Relaxed structures from a DFT study of anatase TiO2 with 1 Sc for Ti and 1 interstitial H in 16 formula units; lowest arrangement found, stress-free

They can include metastable forms, forms that only their symmetry keeps from distorting, and reference structures, such as a clean host or a free molecule. Many lattices were held, and may come from another functional. Learned potentials proposed many of the starting structures, and made any amorphous part.

A crystal, started in the anatase structure (ScTi15HO32), loosely relaxed in PBEsol with the lattice free:
{"group": "Pm", "cell": {"a": 7.556, "b": 7.604, "c": 9.581, "beta": 90.2}, "sites": [["H", "1b", 0.0719, 0.5, 0.7349], ["O", "1a", 0.0009, 0, 0.457], ["O", "1a", 0.2505, 0, 0.2936], ["O", "1a", 0.2525, 0, 0.7204], ["O", "1a", 0.5008, 0, 0.0402], ["O", "1a", 0.5022, 0, 0.4542], ["O", "1a", 0.7393, 0, 0.7065], ["O", "1a", 0.7509, 0, 0.2912], ["O", "1a", 0.9983, 0, 0.0422], ["O", "1b", 0.2017, 0.5, 0.7218], ["O", "1b", 0.2513, 0.5, 0.2783], ["O", "1b", 0.5022, 0.5, 0.0392], ["O", "1b", 0.5111, 0.5, 0.4492], ["O", "1b", 0.7513, 0.5, 0.2825], ["O", "1b", 0.766, 0.5, 0.705], ["O", "1b", 0.9935, 0.5, 0.4471], ["O", "1b", 0.9978, 0.5, 0.0356], ["O", "2c", 0.2501, 0.2458, 0.9601], ["O", "2c", 0.2578, 0.2403, 0.5529], ["O", "2c", 0.498, 0.2675, 0.7902], ["O", "2c", 0.5015, 0.2487, 0.205], ["O", "2c", 0.7483, 0.2465, 0.9553], ["O", "2c", 0.7512, 0.2494, 0.5419], ["O", "2c", 0.9978, 0.2427, 0.7925], ["O", "2c", 0.9996, 0.2489, 0.2048], ["Sc", "1b", 0.2522, 0.5, 0.4939], ["Ti", "1a", 0.2515, 0, 0.4972], ["Ti", "1a", 0.502, 0, 0.2471], ["Ti", "1a", 0.75, 0, 0.4995], ["Ti", "1a", 0.9993, 0, 0.2479], ["Ti", "1b", 0.0025, 0.5, 0.2448], ["Ti", "1b", 0.5029, 0.5, 0.2468], ["Ti", "1b", 0.753, 0.5, 0.4945], ["Ti", "2c", 0.2549, 0.2372, 0.7543], ["Ti", "2c", 0.5003, 0.2512, 0.0018], ["Ti", "2c", 0.7514, 0.2502, 0.7473], ["Ti", "2c", 0.9977, 0.249, 0.0004]]}

A crystal, started in the anatase structure (1 H, 32 O, 1 Sc and 15 Ti atoms), loosely relaxed in PBEsol with the lattice free:
49
Lattice="7.5604 0.0065 -0.0079 0.0065 7.5596 -0.0018 -0.0099 -0.0021 9.6158" pbc="T T T"
Ti 7.506 0.018 0.024
Ti 3.768 3.795 0.004
Ti 7.526 3.801 0.017
Ti 3.791 0.017 0.051
O 3.766 1.903 0.426
O 7.535 1.911 0.425
O 3.771 5.685 0.389
O 7.525 5.687 0.389
O 3.769 0.025 2.019
O 7.533 0.028 1.968
O 3.772 3.783 1.968
O 7.533 3.788 2.004
Ti 3.766 1.923 2.418
Ti 7.553 1.907 2.401
Ti 3.745 5.668 2.394
Ti 7.534 5.698 2.387
O 1.864 5.662 2.704
O 1.87 1.919 2.845
O 5.667 1.911 2.841
O 5.654 5.663 2.75
O 3.822 5.581 4.322
O 7.473 5.889 4.335
O 0 1.732 4.436
O 3.773 2.041 4.393
Ti 5.642 1.922 4.816
Ti 1.841 1.988 4.845
Sc 1.851 5.657 4.796
Ti 5.648 5.68 4.769
O 5.418 0.025 5.24
H 3.363 0.064 5.197
O 5.76 3.798 5.222
O 2.371 0.068 5.266
O 1.805 3.739 5.297
O 1.782 1.869 6.832
O 5.654 1.909 6.798
O 5.648 5.69 6.789
O 1.811 5.704 6.912
Ti 5.624 0.013 7.221
Ti 5.647 3.805 7.216
Ti 1.847 3.791 7.277
Ti 1.858 7.546 7.366
O 7.509 0.024 7.63
O 3.748 3.779 7.62
O 3.762 0.033 7.683
O 7.517 3.795 7.658
O 5.642 0.023 9.229
O 1.858 3.771 9.232
O 5.635 3.785 9.204
O 1.857 0.02 9.251

A crystal, started in the anatase structure (1 H, 32 O, 1 Sc and 15 Ti atoms), loosely relaxed in PBEsol with the lattice free:
49
Lattice="7.5582 0.004 -0.0142 0.004 7.5742 -0.0026 -0.0176 -0.0031 9.6032" pbc="T T T"
O 3.76 1.892 0.334
O 3.773 5.686 0.282
O 0.055 1.874 0.456
O 0.051 5.7 0.46
O 4.059 0.067 1.901
O 3.671 3.724 1.917
O 7.128 0.007 2.03
O 0.1 3.791 2.011
H 6.134 0.016 2.076
Ti 3.784 1.9 2.344
Ti 0.026 1.985 2.429
Sc 3.747 5.689 2.392
Ti 7.555 5.604 2.473
O 1.872 1.722 2.786
O 5.67 2.027 2.812
O 5.714 5.588 2.884
O 1.788 5.932 2.877
O 0.004 1.919 4.39
O 3.767 1.876 4.361
O 7.55 5.597 4.459
O 3.755 5.661 4.502
Ti 1.897 1.889 4.813
Ti 5.651 1.903 4.791
Ti 1.881 5.692 4.834
Ti 5.63 5.657 4.813
O 1.857 0.005 5.245
O 1.897 3.771 5.203
O 5.639 3.768 5.234
O 5.685 7.574 5.181
O 1.878 1.891 6.786
O 5.683 1.884 6.778
O 1.871 5.676 6.817
O 5.682 5.676 6.811
Ti 1.901 3.781 7.187
Ti 5.652 3.778 7.195
Ti 1.918 7.569 7.188
Ti 5.652 7.567 7.154
O 0.005 -0.001 7.616
O 3.779 0.01 7.559
O -0.006 3.774 7.624
O 3.777 3.765 7.579
O 5.679 0.01 9.138
O 1.89 0.004 9.196
O 1.877 3.783 9.159
O 5.678 3.775 9.196
Ti 0.03 7.564 9.506
Ti 0.008 3.798 9.562
Ti 3.768 3.793 9.589
Ti 3.822 7.562 9.572

A crystal, started in the anatase structure (ScTi15HO32), loosely relaxed in PBEsol with the lattice free:
{"group": "Pm", "cell": {"a": 7.563, "b": 7.597, "c": 9.587, "beta": 90.09}, "sites": [["H", "1b", 0.076, 0.5, 0.7254], ["O", "1a", 0.0019, 0, 0.4564], ["O", "1a", 0.2515, 0, 0.2923], ["O", "1a", 0.2586, 0, 0.7089], ["O", "1a", 0.502, 0, 0.4544], ["O", "1a", 0.5025, 0, 0.0412], ["O", "1a", 0.7389, 0, 0.7074], ["O", "1a", 0.7514, 0, 0.2916], ["O", "1a", 0.9987, 0, 0.0342], ["O", "1b", 0.0013, 0.5, 0.0255], ["O", "1b", 0.0021, 0.5, 0.468], ["O", "1b", 0.2065, 0.5, 0.717], ["O", "1b", 0.2603, 0.5, 0.2989], ["O", "1b", 0.5008, 0.5, 0.045], ["O", "1b", 0.5021, 0.5, 0.4685], ["O", "1b", 0.742, 0.5, 0.3], ["O", "1b", 0.7663, 0.5, 0.7102], ["O", "2c", 0.0006, 0.2405, 0.7881], ["O", "2c", 0.0016, 0.2416, 0.198], ["O", "2c", 0.2529, 0.2443, 0.9559], ["O", "2c", 0.2567, 0.2499, 0.5463], ["O", "2c", 0.4987, 0.2671, 0.7895], ["O", "2c", 0.5012, 0.2496, 0.2062], ["O", "2c", 0.7482, 0.2477, 0.9545], ["O", "2c", 0.751, 0.2484, 0.5432], ["Sc", "1b", 0.9995, 0.5, 0.2468], ["Ti", "1a", 0.2504, 0, 0.4935], ["Ti", "1a", 0.5039, 0, 0.248], ["Ti", "1a", 0.7512, 0, 0.4995], ["Ti", "1a", 0.9996, 0, 0.2431], ["Ti", "1b", 0.2566, 0.5, 0.4924], ["Ti", "1b", 0.5051, 0.5, 0.2514], ["Ti", "1b", 0.7577, 0.5, 0.5024], ["Ti", "2c", 0.2571, 0.2375, 0.7521], ["Ti", "2c", 0.5016, 0.251, 0.0014], ["Ti", "2c", 0.7537, 0.2488, 0.7482], ["Ti", "2c", 0.9997, 0.25, 0.9978]]}

A crystal, started in the anatase structure (1 H, 32 O, 1 Sc and 15 Ti atoms), loosely relaxed in PBEsol with the lattice free:
49
Lattice="7.5744 0.0012 0.0019 0.0012 7.5854 0.0009 0.0025 0.0012 9.5893" pbc="T T T"
Ti 3.817 3.795 0.001
Ti 7.573 3.797 0.013
Ti 3.83 7.566 0.007
Ti 7.561 7.581 0.037
O 3.8 1.897 0.341
O 3.802 5.69 0.291
O 0.014 1.893 0.422
O 0.018 5.69 0.434
O 3.789 0.063 1.911
O 3.819 3.728 1.927
O 0.023 0.002 2.013
O 7.567 3.789 1.985
Ti 3.801 1.896 2.343
Ti 0.001 1.906 2.4
Ti 0.007 5.675 2.436
Sc 3.806 5.696 2.4
O 1.908 1.934 2.813
O 5.688 1.897 2.825
O 1.842 5.632 2.897
O 5.762 5.68 2.904
O 3.787 1.785 4.404
O 0.011 1.954 4.387
O 0.014 5.652 4.486
O 3.788 5.828 4.538
Ti 5.712 1.91 4.807
Ti 1.963 1.993 4.773
Ti 1.991 5.613 4.805
Ti 5.751 5.688 4.832
H 0.581 7.564 5.047
O 1.564 0.008 5.153
O 5.823 0.017 5.23
O 1.947 3.788 5.211
O 5.63 3.79 5.215
O 1.942 1.879 6.755
O 5.703 1.903 6.79
O 1.928 5.706 6.807
O 5.713 5.693 6.828
Ti 5.713 0.006 7.198
Ti 5.681 3.797 7.199
Ti 1.905 3.79 7.253
Ti 1.929 7.583 7.308
O 0.014 0.015 7.626
O 3.81 0.018 7.563
O 0.02 3.78 7.598
O 3.805 3.777 7.588
O 1.903 0.007 9.183
O 5.707 0.008 9.192
O 1.9 3.787 9.177
O 5.71 3.791 9.179

A crystal, started in the anatase structure (ScTi15HO32), relaxed in PBEsol with the lattice free:
{"group": "Pm", "cell": {"a": 7.561, "b": 7.578, "c": 9.613, "beta": 90.2}, "sites": [["H", "1a", 0.3142, 0, 0.2324], ["O", "1a", 0.0028, 0, 0.7914], ["O", "1a", 0.0216, 0, 0.2065], ["O", "1a", 0.2502, 0, 0.5402], ["O", "1a", 0.2523, 0, 0.9545], ["O", "1a", 0.4445, 0, 0.2245], ["O", "1a", 0.5024, 0, 0.7938], ["O", "1a", 0.7517, 0, 0.544], ["O", "1a", 0.7552, 0, 0.9561], ["O", "1b", 0.0023, 0.5, 0.7847], ["O", "1b", 0.2444, 0.5, 0.9506], ["O", "1b", 0.2476, 0.5, 0.5407], ["O", "1b", 0.502, 0.5, 0.7802], ["O", "1b", 0.5063, 0.5, 0.2202], ["O", "1b", 0.7537, 0.5, 0.5376], ["O", "1b", 0.7611, 0.5, 0.9474], ["O", "1b", 0.9878, 0.5, 0.2063], ["O", "2c", 0.0022, 0.2495, 0.0434], ["O", "2c", 0.2486, 0.2625, 0.2941], ["O", "2c", 0.2513, 0.2486, 0.7054], ["O", "2c", 0.5013, 0.251, 0.4607], ["O", "2c", 0.513, 0.236, 0.0558], ["O", "2c", 0.7496, 0.231, 0.2924], ["O", "2c", 0.753, 0.2488, 0.7055], ["O", "2c", 0.9999, 0.2493, 0.4562], ["Sc", "1b", 0.504, 0.5, 0.9978], ["Ti", "1a", 0.0033, 0, 0.9997], ["Ti", "1a", 0.25, 0, 0.7463], ["Ti", "1a", 0.5022, 0, 0.9932], ["Ti", "1a", 0.7552, 0, 0.7488], ["Ti", "1b", 0.0017, 0.5, 0.9953], ["Ti", "1b", 0.2517, 0.5, 0.7488], ["Ti", "1b", 0.7508, 0.5, 0.7472], ["Ti", "2c", 0.0029, 0.2522, 0.249], ["Ti", "2c", 0.2492, 0.2522, 0.5009], ["Ti", "2c", 0.5063, 0.2605, 0.2561], ["Ti", "2c", 0.7521, 0.2495, 0.5023]]}

A crystal, started in the anatase structure (ScTi15HO32), relaxed in r2SCAN+rVV10 with the lattice free:
{"group": "Pm", "cell": {"a": 7.57, "b": 7.589, "c": 9.59, "beta": 90.18}, "sites": [["H", "1a", 0.3183, 0, 0.234], ["O", "1a", 0.0027, 0, 0.7908], ["O", "1a", 0.0215, 0, 0.2069], ["O", "1a", 0.2508, 0, 0.5394], ["O", "1a", 0.252, 0, 0.9548], ["O", "1a", 0.4467, 0, 0.2267], ["O", "1a", 0.5024, 0, 0.7933], ["O", "1a", 0.7511, 0, 0.5437], ["O", "1a", 0.755, 0, 0.9567], ["O", "1b", 0.0021, 0.5, 0.7843], ["O", "1b", 0.2439, 0.5, 0.9511], ["O", "1b", 0.2468, 0.5, 0.5404], ["O", "1b", 0.5017, 0.5, 0.7792], ["O", "1b", 0.5095, 0.5, 0.2207], ["O", "1b", 0.7544, 0.5, 0.5369], ["O", "1b", 0.7608, 0.5, 0.9476], ["O", "1b", 0.9862, 0.5, 0.2069], ["O", "2c", 0.0021, 0.2496, 0.0429], ["O", "2c", 0.2487, 0.2637, 0.2934], ["O", "2c", 0.251, 0.2485, 0.7058], ["O", "2c", 0.5013, 0.252, 0.4612], ["O", "2c", 0.5112, 0.2358, 0.0553], ["O", "2c", 0.7495, 0.2297, 0.2919], ["O", "2c", 0.753, 0.2488, 0.7059], ["O", "2c", 0.9999, 0.2487, 0.4565], ["Sc", "1b", 0.5036, 0.5, 0.9976], ["Ti", "1a", 0.0034, 0, 0], ["Ti", "1a", 0.2498, 0, 0.7461], ["Ti", "1a", 0.5021, 0, 0.993], ["Ti", "1a", 0.7553, 0, 0.7489], ["Ti", "1b", 0.0011, 0.5, 0.995], ["Ti", "1b", 0.2516, 0.5, 0.7487], ["Ti", "1b", 0.7508, 0.5, 0.7469], ["Ti", "2c", 0.0027, 0.2523, 0.2489], ["Ti", "2c", 0.2493, 0.2524, 0.5008], ["Ti", "2c", 0.5064, 0.2608, 0.2561], ["Ti", "2c", 0.7522, 0.2493, 0.5022]]}

A crystal, started in the anatase structure (ScTi15HO32), relaxed in LDA with the lattice free:
{"group": "Pm", "cell": {"a": 7.5, "b": 7.514, "c": 9.528, "beta": 90.2}, "sites": [["H", "1a", 0.3062, 0, 0.2283], ["O", "1a", 0.0031, 0, 0.7916], ["O", "1a", 0.0282, 0, 0.2072], ["O", "1a", 0.2498, 0, 0.5397], ["O", "1a", 0.2527, 0, 0.9547], ["O", "1a", 0.4386, 0, 0.2219], ["O", "1a", 0.5027, 0, 0.7933], ["O", "1a", 0.7525, 0, 0.544], ["O", "1a", 0.7553, 0, 0.9568], ["O", "1b", 0.0026, 0.5, 0.7849], ["O", "1b", 0.2447, 0.5, 0.9517], ["O", "1b", 0.2484, 0.5, 0.5409], ["O", "1b", 0.5022, 0.5, 0.7804], ["O", "1b", 0.5081, 0.5, 0.2209], ["O", "1b", 0.7531, 0.5, 0.5369], ["O", "1b", 0.7611, 0.5, 0.9477], ["O", "1b", 0.9862, 0.5, 0.2068], ["O", "2c", 0.0001, 0.2497, 0.4565], ["O", "2c", 0.0014, 0.2493, 0.0434], ["O", "2c", 0.249, 0.2653, 0.294], ["O", "2c", 0.2516, 0.2486, 0.706], ["O", "2c", 0.5015, 0.2496, 0.4609], ["O", "2c", 0.5145, 0.2365, 0.0555], ["O", "2c", 0.7499, 0.2276, 0.2921], ["O", "2c", 0.7533, 0.2489, 0.7059], ["Sc", "1b", 0.5044, 0.5, 0.9984], ["Ti", "1a", 0.0038, 0, 0.9993], ["Ti", "1a", 0.2507, 0, 0.7464], ["Ti", "1a", 0.5026, 0, 0.9937], ["Ti", "1a", 0.7551, 0, 0.749], ["Ti", "1b", 0.0016, 0.5, 0.9957], ["Ti", "1b", 0.2522, 0.5, 0.7492], ["Ti", "1b", 0.7512, 0.5, 0.7472], ["Ti", "2c", 0.0021, 0.252, 0.2493], ["Ti", "2c", 0.2497, 0.2523, 0.5009], ["Ti", "2c", 0.505, 0.2595, 0.2559], ["Ti", "2c", 0.7522, 0.2492, 0.502]]}
